Relaxed crystal structures

HoPO4 (I41/amd), relaxed in r2SCAN:
{"group": "I4_1/amd", "origin": 2, "cell": {"a": 6.863, "c": 5.996}, "sites": [["Ho", "4a", 0, 0.75, 0.125], ["P", "4b", 0, 0.25, 0.375], ["O", "16h", 0, 0.0747, 0.2148]]}

PbBiO(PO4) (C2/m), relaxed in r2SCAN:
{"group": "C2/m", "cell": {"a": 13.551, "b": 5.493, "c": 6.814, "beta": 115.02}, "sites": [["Bi", "4i", 0.1447, 0, 0.0921], ["Pb", "4i", 0.5304, 0, 0.2938], ["P", "4i", 0.1749, 0, 0.6724], ["O", "4i", 0.1133, 0, 0.4248], ["O", "4i", 0.2991, 0, 0.7459], ["O", "8j", 0.1449, 0.2237, 0.7762], ["O", "4g", 0, 0.2391, 0]]}

La3ThPO5 (P3m1), relaxed in r2SCAN:
{"group": "P3m1", "cell": {"a": 4.002, "c": 12.983}, "sites": [["P", "1a", 0, 0, 0], ["Th", "1b", "1/3", "2/3", 0.1371], ["O", "1c", "2/3", "1/3", 0.1908], ["O", "1b", "1/3", "2/3", 0.3196], ["La", "1c", "2/3", "1/3", 0.3789], ["O", "1a", 0, 0, 0.4808], ["La", "1b", "1/3", "2/3", 0.6057], ["O", "1c", "2/3", "1/3", 0.6462], ["O", "1b", "1/3", "2/3", 0.7871], ["La", "1c", "2/3", "1/3", 0.8435]]}

La3ThPO5 (P3m1), relaxed in PBE:
{"group": "P3m1", "cell": {"a": 4.005, "c": 13.071}, "sites": [["P", "1a", 0, 0, 0], ["Th", "1b", "1/3", "2/3", 0.1363], ["O", "1c", "2/3", "1/3", 0.1893], ["O", "1b", "1/3", "2/3", 0.318], ["La", "1c", "2/3", "1/3", 0.3776], ["O", "1a", 0, 0, 0.4801], ["La", "1b", "1/3", "2/3", 0.6073], ["O", "1c", "2/3", "1/3", 0.6476], ["O", "1b", "1/3", "2/3", 0.7885], ["La", "1c", "2/3", "1/3", 0.8451]]}

La2PaPO4 (R-3m), relaxed in r2SCAN:
{"group": "R-3m", "cell": {"a": 4.019, "c": 29.764}, "sites": [["Pa", "3a", 0, 0, 0], ["P", "3b", 0, 0, 0.5], ["La", "6c", 0, 0, 0.2292], ["O", "6c", 0, 0, 0.0723], ["O", "6c", 0, 0, 0.3135]]}

Y2PaPO4 (R-3m), relaxed in r2SCAN:
{"group": "R-3m", "cell": {"a": 3.883, "c": 28.378}, "sites": [["Pa", "3a", 0, 0, 0], ["P", "3b", 0, 0, 0.5], ["Y", "6c", 0, 0, 0.227], ["O", "6c", 0, 0, 0.0764], ["O", "6c", 0, 0, 0.3104]]}

Sm2PaPO4 (R-3m), relaxed in r2SCAN:
{"group": "R-3m", "cell": {"a": 3.936, "c": 28.914}, "sites": [["Pa", "3a", 0, 0, 0], ["P", "3b", 0, 0, 0.5], ["Sm", "6c", 0, 0, 0.2278], ["O", "6c", 0, 0, 0.0748], ["O", "6c", 0, 0, 0.3117]]}

La2ThPO4 (P2/m), relaxed in r2SCAN:
{"group": "P2/m", "cell": {"a": 6.72, "b": 4.094, "c": 10.949, "beta": 101.06}, "sites": [["Th", "1c", 0, 0, 0.5], ["Th", "1h", 0.5, 0.5, 0.5], ["P", "2m", 0.1681, 0, 0.0131], ["La", "2n", 0.0722, 0.5, 0.2016], ["La", "2m", 0.5743, 0, 0.208], ["O", "2m", 0.932, 0, 0.2789], ["O", "2n", 0.4425, 0.5, 0.2643], ["O", "2n", 0.1489, 0.5, 0.4277], ["O", "2m", 0.6376, 0, 0.4258]]}

Y2PaPO4 (R-3m), relaxed in r2SCAN:
{"group": "R-3m", "cell": {"a": 3.891, "c": 56.445}, "sites": [["Y", "3a", 0, 0, 0], ["Y", "3b", 0, 0, 0.5], ["Y", "6c", 0, 0, 0.2268], ["Pa", "6c", 0, 0, 0.3865], ["P", "6c", 0, 0, 0.1369], ["O", "6c", 0, 0, 0.3483], ["O", "6c", 0, 0, 0.0418], ["O", "6c", 0, 0, 0.2686], ["O", "6c", 0, 0, 0.4249]]}

La2PaPO4 (R-3m), relaxed in r2SCAN:
{"group": "R-3m", "cell": {"a": 4.021, "c": 59.436}, "sites": [["La", "3a", 0, 0, 0], ["La", "3b", 0, 0, 0.5], ["La", "6c", 0, 0, 0.229], ["Pa", "6c", 0, 0, 0.3855], ["P", "6c", 0, 0, 0.1357], ["O", "6c", 0, 0, 0.3494], ["O", "6c", 0, 0, 0.0423], ["O", "6c", 0, 0, 0.2712], ["O", "6c", 0, 0, 0.4217]]}

Sm2PaPO4 (R-3m), relaxed in r2SCAN:
{"group": "R-3m", "cell": {"a": 3.941, "c": 57.604}, "sites": [["Sm", "3a", 0, 0, 0], ["Sm", "3b", 0, 0, 0.5], ["Sm", "6c", 0, 0, 0.2275], ["Pa", "6c", 0, 0, 0.3862], ["P", "6c", 0, 0, 0.1366], ["O", "6c", 0, 0, 0.3488], ["O", "6c", 0, 0, 0.0421], ["O", "6c", 0, 0, 0.2696], ["O", "6c", 0, 0, 0.4238]]}
